Relaxed structures: Cm AlGa3N4(010) [wurtzite (11-20)] on F-43m GaAs(110)

2 cells of AlGa3N4(010) on 5 of GaAs(110), with [001] along [001]; the film is strained by +3.2% and −2.8% in the plane and −0.2% along its normal. The learned potential PET-MAD placed the film on the substrate, for up to three pairs of terminations. DFT then relaxed up to 6 Å on each side of the interface, with the rest of the substrate held and the rest of the film rigid, and the same atoms of each slab alone.

The interface (24 Al, 60 As, 132 Ga and 96 N atoms), relaxed in r2SCAN+rVV10:
312
Lattice="0 5.6497 0 -19.9747 0 0 0 0 56" pbc="T T F"
As -15.988 1.229 7.305
As -11.993 1.229 7.305
As -7.998 1.229 7.305
As -4.003 1.229 7.305
As -0.008 1.229 7.305
Ga -17.985 2.421 7.974
Ga -13.99 2.421 7.974
Ga -9.995 2.421 7.974
Ga -6 2.421 7.974
Ga -2.005 2.421 7.974
Ga -15.981 0.015 9.459
Ga -11.986 0.015 9.459
Ga -7.991 0.015 9.459
Ga -3.996 0.015 9.459
Ga -0.001 0.015 9.459
As -17.98 4.246 9.559
As -13.985 4.246 9.559
As -9.99 4.246 9.559
As -5.995 4.246 9.559
As -2 4.246 9.559
As -15.981 1.387 11.524
As -11.986 1.387 11.524
As -7.991 1.387 11.524
As -3.996 1.387 11.524
As -0.001 1.387 11.524
Ga -17.977 2.811 11.556
Ga -13.982 2.811 11.556
Ga -9.987 2.811 11.556
Ga -5.992 2.811 11.556
Ga -1.998 2.811 11.556
Ga -15.98 0 13.538
Ga -11.985 0 13.538
Ga -7.99 0 13.538
Ga -3.995 0 13.538
Ga 0 0 13.538
As -17.977 4.237 13.538
As -13.982 4.237 13.538
As -9.987 4.237 13.538
As -5.992 4.237 13.538
As -1.997 4.237 13.538
As -15.98 1.412 15.535
As -11.985 1.412 15.535
As -7.99 1.412 15.535
As -3.995 1.412 15.535
As 0 1.412 15.535
Ga -17.977 2.825 15.535
Ga -13.982 2.825 15.535
Ga -9.987 2.825 15.535
Ga -5.992 2.825 15.535
Ga -1.997 2.825 15.535
Ga -15.98 0 17.533
Ga -11.985 0 17.533
Ga -7.99 0 17.533
Ga -3.995 0 17.533
Ga 0 0 17.533
As -17.977 4.237 17.533
As -13.982 4.237 17.533
As -9.987 4.237 17.533
As -5.992 4.237 17.533
As -1.997 4.237 17.533
As -15.98 1.412 19.53
As -11.985 1.412 19.53
As -7.99 1.412 19.53
As -3.995 1.412 19.53
As 0 1.412 19.53
Ga -17.977 2.825 19.53
Ga -13.982 2.825 19.53
Ga -9.987 2.825 19.53
Ga -5.992 2.825 19.53
Ga -1.997 2.825 19.53
Ga -15.98 0 21.528
Ga -11.985 0 21.528
Ga -7.99 0 21.528
Ga -3.995 0 21.528
Ga 0 0 21.528
As -17.977 4.237 21.528
As -13.982 4.237 21.528
As -9.987 4.237 21.528
As -5.992 4.237 21.528
As -1.997 4.237 21.528
As -15.98 1.412 23.525
As -11.985 1.412 23.525
As -7.99 1.412 23.525
As -3.995 1.412 23.525
As 0 1.412 23.525
Ga -17.977 2.825 23.525
Ga -13.982 2.825 23.525
Ga -9.987 2.825 23.525
Ga -5.992 2.825 23.525
Ga -1.997 2.825 23.525
Ga -19.963 0.015 25.548
As -13.982 4.24 25.453
As -9.996 4.263 25.453
As -5.974 4.257 25.518
Ga -15.988 5.613 25.512
Ga -12.008 5.647 25.483
Ga -7.98 5.645 25.541
Ga -3.988 0.052 25.575
As -17.993 4.214 25.571
As -1.984 4.273 25.557
Ga -10.051 2.714 27.299
Ga -14.009 2.754 27.354
As -15.933 1.331 27.509
As -12.032 1.304 27.48
As -7.983 1.443 27.533
Ga -17.876 2.727 27.531
As -19.943 1.387 27.618
As -3.942 1.576 27.566
Ga -1.915 2.918 27.59
Ga -6.021 2.956 27.578
As -10.12 3.982 29.295
As -14.183 4.118 29.306
Ga -8.746 0.185 29.493
Ga -4.26 0.222 29.545
As -6.104 4.452 29.502
Ga -12.091 5.379 29.457
Ga -19.702 0.044 29.7
As -1.97 4.368 29.703
Ga -15.629 0.341 29.791
As -18.193 3.69 29.804
N -9.345 0.99 31.238
N -1.752 3.073 31.212
N -19.404 1.039 31.34
Ga -17.396 1.045 31.263
Ga -12.576 1.05 31.326
N -4.351 1.162 31.305
Ga -14.956 3.007 31.288
Ga -5.157 3.007 31.29
N -16.988 3.066 31.254
N -14.558 1.128 31.373
Al -10.086 2.787 31.424
Al -19.843 2.853 31.389
Ga -2.482 1.289 31.463
N -11.866 2.741 31.598
N -6.962 2.767 31.59
Ga -7.54 1.092 31.723
Ga -10.088 0.023 32.845
N -4.377 3.964 32.847
Ga -19.918 0.088 32.936
Al -4.96 0.125 32.883
N -16.915 0.15 32.949
Al -15.016 0.159 32.921
N -1.885 0.181 32.883
N -19.429 3.848 32.937
Ga -12.532 3.839 32.924
N -9.469 3.82 32.928
Ga -17.465 3.95 32.922
N -14.494 3.976 32.916
Ga -2.47 3.968 32.886
N -11.986 0.041 32.965
Ga -7.559 3.835 32.988
N -6.818 5.631 33.028
N -9.438 1.083 34.434
N -1.878 2.965 34.446
N -19.426 1.119 34.501
Ga -17.478 1.095 34.512
N -14.475 1.063 34.507
Ga -12.521 1.065 34.492
N -4.434 1.058 34.464
Ga -2.505 1.112 34.509
Al -19.963 2.944 34.51
Al -10.052 2.915 34.495
N -16.934 2.955 34.489
Ga -14.991 2.957 34.489
Ga -5.002 2.961 34.46
Ga -7.507 1.051 34.557
N -11.921 2.908 34.566
N -6.912 2.901 34.57
Ga -10.019 0.113 36.049
N -4.424 3.95 36.049
N -16.888 0.114 36.079
Al -14.995 0.132 36.072
N -11.939 0.103 36.087
N -6.876 0.087 36.096
Al -4.998 0.127 36.059
N -1.933 0.121 36.056
Ga -0.001 0.122 36.079
N -19.448 3.878 36.075
Ga -17.491 3.912 36.074
Ga -12.509 3.896 36.086
N -9.461 3.864 36.062
Ga -7.528 3.895 36.088
Ga -2.498 3.902 36.064
N -14.45 3.957 36.076
N -19.428 1.127 37.645
Ga -17.49 1.068 37.644
N -14.451 1.054 37.645
Ga -12.508 1.078 37.644
N -9.44 1.127 37.645
Ga -7.502 1.068 37.644
N -4.464 1.054 37.645
Ga -2.521 1.078 37.644
N -16.925 2.934 37.644
N -11.884 2.928 37.644
N -6.938 2.934 37.644
N -1.896 2.928 37.644
Ga -14.994 2.952 37.645
Al -9.998 2.955 37.645
Ga -5.007 2.952 37.645
Al -0.011 2.955 37.645
N -16.878 0.103 39.221
Al -14.992 0.13 39.222
N -11.932 0.109 39.221
Ga -10.001 0.127 39.222
N -6.89 0.103 39.221
Al -5.005 0.13 39.222
N -1.944 0.109 39.221
Ga -0.013 0.127 39.222
N -19.445 3.879 39.222
Ga -17.502 3.903 39.221
Ga -12.496 3.893 39.221
N -9.458 3.879 39.222
Ga -7.514 3.903 39.221
Ga -2.509 3.893 39.221
N -14.434 3.951 39.222
N -4.447 3.951 39.222
N -19.428 1.127 40.8
Ga -17.49 1.068 40.798
N -14.451 1.054 40.799
Ga -12.508 1.078 40.798
N -9.44 1.127 40.8
Ga -7.502 1.068 40.798
N -4.464 1.054 40.799
Ga -2.521 1.078 40.798
N -16.925 2.934 40.799
N -11.884 2.928 40.799
N -6.938 2.934 40.799
N -1.896 2.928 40.799
Ga -14.994 2.952 40.8
Al -9.998 2.955 40.799
Ga -5.007 2.952 40.8
Al -0.011 2.955 40.799
N -16.878 0.103 42.376
Al -14.992 0.13 42.376
N -11.932 0.109 42.376
Ga -10.001 0.127 42.377
N -6.89 0.103 42.376
Al -5.005 0.13 42.376
N -1.944 0.109 42.376
Ga -0.013 0.127 42.377
N -19.445 3.879 42.376
Ga -17.502 3.903 42.376
Ga -12.496 3.893 42.376
N -9.458 3.879 42.376
Ga -7.514 3.903 42.376
Ga -2.509 3.893 42.376
N -14.434 3.951 42.377
N -4.447 3.951 42.377
N -19.428 1.127 43.954
Ga -17.49 1.068 43.953
N -14.451 1.054 43.954
Ga -12.508 1.078 43.953
N -9.44 1.127 43.954
Ga -7.502 1.068 43.953
N -4.464 1.054 43.954
Ga -2.521 1.078 43.953
N -16.925 2.934 43.953
N -11.884 2.928 43.953
N -6.938 2.934 43.953
N -1.896 2.928 43.953
Ga -14.994 2.952 43.954
Al -9.998 2.955 43.954
Ga -5.007 2.952 43.954
Al -0.011 2.955 43.954
N -16.884 0.12 45.537
Al -14.996 0.124 45.504
N -11.934 0.125 45.543
Ga -10.001 0.119 45.505
N -6.897 0.12 45.537
Al -5.009 0.124 45.504
N -1.947 0.125 45.543
Ga -0.014 0.119 45.505
N -19.451 3.87 45.524
Ga -17.504 3.912 45.508
N -14.436 3.944 45.528
Ga -12.499 3.904 45.503
N -9.463 3.87 45.524
Ga -7.516 3.912 45.508
N -4.448 3.944 45.528
Ga -2.511 3.904 45.503
N -19.421 1.134 47.108
N -14.442 1.055 47.094
N -9.434 1.134 47.108
N -4.455 1.055 47.094
N -16.916 2.943 47.114
Ga -14.992 2.933 47.144
N -11.877 2.943 47.116
Al -9.994 2.943 47.128
N -6.928 2.943 47.114
Ga -5.004 2.933 47.144
N -1.889 2.943 47.116
Al -0.007 2.943 47.128
Ga -17.487 1.095 47.16
Ga -12.508 1.104 47.159
Ga -7.499 1.095 47.16
Ga -2.521 1.104 47.159
Al -15.091 5.594 48.435
Al -5.104 5.594 48.435
Ga -17.596 4.113 48.465
Ga -12.598 4.094 48.459
Ga -7.608 4.113 48.465
Ga -2.61 4.094 48.459
Ga -10.116 5.603 48.453
Ga -0.129 5.603 48.453
N -19.405 3.896 48.614
N -9.418 3.896 48.614
N -16.844 0.134 48.682
N -6.857 0.134 48.682
N -11.919 0.154 48.719
N -1.931 0.154 48.719
N -14.404 3.942 48.655
N -4.416 3.942 48.655

The strained slab of Cm AlGa3N4(010) [wurtzite (11-20)] alone (24 Al, 72 Ga and 96 N atoms), relaxed in r2SCAN+rVV10:
192
Lattice="0 5.6497 0 -19.9747 0 0 0 0 30.72" pbc="T T F"
N -16.907 2.967 6.649
N -6.919 2.967 6.649
N -19.386 1.105 6.721
N -9.399 1.105 6.721
N -11.84 2.944 6.689
N -1.853 2.944 6.689
N -14.405 1.075 6.763
N -4.418 1.075 6.763
Ga -17.575 1.249 6.895
Ga -7.588 1.249 6.895
Ga -12.591 1.268 6.894
Ga -2.604 1.268 6.894
Ga -15.101 2.784 6.904
Al -10.084 2.759 6.929
Ga -5.113 2.784 6.904
Al -0.097 2.759 6.929
Al -14.977 0.112 8.241
Ga -9.986 0.097 8.227
Al -4.99 0.112 8.241
Ga 0.001 0.097 8.227
Ga -17.489 3.916 8.21
Ga -12.48 3.906 8.208
Ga -7.502 3.916 8.21
Ga -2.493 3.906 8.208
N -16.859 0.103 8.256
N -11.908 0.103 8.256
N -6.872 0.103 8.256
N -1.921 0.103 8.256
N -19.425 3.868 8.283
N -9.438 3.868 8.283
N -14.413 3.951 8.263
N -4.425 3.951 8.263
N -19.416 1.107 9.849
N -9.428 1.107 9.849
N -16.914 2.94 9.831
N -11.88 2.932 9.837
N -6.927 2.94 9.831
N -1.893 2.932 9.837
N -14.446 1.037 9.856
N -4.458 1.037 9.856
Ga -17.48 1.07 9.86
Ga -12.501 1.074 9.857
Ga -7.493 1.07 9.86
Ga -2.514 1.074 9.857
Ga -14.983 2.936 9.862
Al -9.993 2.936 9.869
Ga -4.996 2.936 9.862
Al -0.006 2.936 9.869
N -16.868 0.096 11.419
Al -14.983 0.117 11.421
N -11.919 0.099 11.419
Ga -9.991 0.115 11.418
N -6.881 0.096 11.419
Al -4.996 0.117 11.421
N -1.932 0.099 11.419
Ga -0.004 0.115 11.418
N -19.436 3.871 11.425
Ga -17.493 3.893 11.412
N -14.418 3.942 11.422
Ga -12.482 3.885 11.413
N -9.449 3.871 11.425
Ga -7.506 3.893 11.412
N -4.431 3.942 11.422
Ga -2.494 3.885 11.413
N -14.442 1.045 12.993
N -4.455 1.045 12.993
N -19.418 1.117 12.993
Ga -17.48 1.059 12.992
Ga -12.499 1.069 12.992
N -9.431 1.117 12.993
Ga -7.493 1.059 12.992
Ga -2.512 1.069 12.992
N -16.916 2.925 12.992
Ga -14.985 2.942 12.993
N -11.875 2.918 12.992
Al -9.989 2.946 12.993
N -6.929 2.925 12.992
Ga -4.998 2.942 12.993
N -1.887 2.918 12.992
Al -0.002 2.946 12.993
N -16.868 0.094 14.569
Al -14.983 0.121 14.57
N -11.922 0.1 14.569
Ga -9.991 0.118 14.57
N -6.881 0.094 14.569
Al -4.995 0.121 14.57
N -1.935 0.1 14.569
Ga -0.004 0.118 14.57
N -19.436 3.87 14.57
Ga -17.493 3.894 14.569
N -14.425 3.942 14.57
Ga -12.487 3.884 14.569
N -9.448 3.87 14.57
Ga -7.505 3.894 14.569
N -4.437 3.942 14.57
Ga -2.499 3.884 14.569
N -14.442 1.045 16.147
N -4.455 1.045 16.147
N -19.418 1.117 16.148
Ga -17.48 1.059 16.147
Ga -12.499 1.069 16.146
N -9.431 1.117 16.148
Ga -7.493 1.059 16.147
Ga -2.512 1.069 16.146
N -16.916 2.925 16.147
Ga -14.985 2.942 16.148
N -11.875 2.918 16.147
Al -9.989 2.946 16.147
N -6.929 2.925 16.147
Ga -4.998 2.942 16.148
N -1.887 2.918 16.147
Al -0.002 2.946 16.147
N -16.868 0.094 17.724
Al -14.983 0.121 17.724
N -11.922 0.1 17.724
Ga -9.991 0.118 17.725
N -6.881 0.094 17.724
Al -4.995 0.121 17.724
N -1.935 0.1 17.724
Ga -0.004 0.118 17.725
N -19.436 3.87 17.725
Ga -17.493 3.894 17.724
N -14.425 3.942 17.725
Ga -12.487 3.884 17.724
N -9.448 3.87 17.725
Ga -7.505 3.894 17.724
N -4.437 3.942 17.725
Ga -2.499 3.884 17.724
N -14.442 1.045 19.302
N -4.455 1.045 19.302
N -19.418 1.117 19.302
Ga -17.48 1.059 19.301
Ga -12.499 1.069 19.301
N -9.431 1.117 19.302
Ga -7.493 1.059 19.301
Ga -2.512 1.069 19.301
N -16.916 2.925 19.301
Ga -14.985 2.942 19.302
N -11.875 2.918 19.301
Al -9.989 2.946 19.302
N -6.929 2.925 19.301
Ga -4.998 2.942 19.302
N -1.887 2.918 19.301
Al -0.002 2.946 19.302
N -16.875 0.111 20.885
Al -14.987 0.115 20.852
N -11.925 0.116 20.891
Ga -9.992 0.11 20.853
N -6.888 0.111 20.885
Al -5 0.115 20.852
N -1.938 0.116 20.891
Ga -0.004 0.11 20.853
N -19.441 3.861 20.872
Ga -17.494 3.903 20.856
N -14.427 3.935 20.876
Ga -12.489 3.895 20.852
N -9.454 3.861 20.872
Ga -7.507 3.903 20.856
N -4.439 3.935 20.876
Ga -2.502 3.895 20.852
N -14.433 1.046 22.442
N -4.446 1.046 22.442
N -19.412 1.124 22.456
Ga -17.478 1.086 22.508
Ga -12.499 1.095 22.507
N -9.425 1.124 22.456
Ga -7.49 1.086 22.508
Ga -2.511 1.095 22.507
Al -19.972 2.933 22.476
N -16.907 2.934 22.462
Ga -14.982 2.924 22.492
N -11.867 2.934 22.464
Al -9.985 2.933 22.476
N -6.919 2.934 22.462
Ga -4.995 2.924 22.492
N -1.88 2.934 22.464
Ga -17.586 4.104 23.813
Ga -12.589 4.085 23.808
Ga -7.599 4.104 23.813
Ga -2.601 4.085 23.808
Al -15.082 5.585 23.784
Ga -10.107 5.594 23.802
Al -5.094 5.585 23.784
Ga -0.12 5.594 23.802
N -16.835 0.125 24.03
N -6.848 0.125 24.03
N -19.396 3.887 23.963
N -14.394 3.933 24.003
N -9.409 3.887 23.963
N -4.407 3.933 24.003
N -11.91 0.145 24.067
N -1.922 0.145 24.067
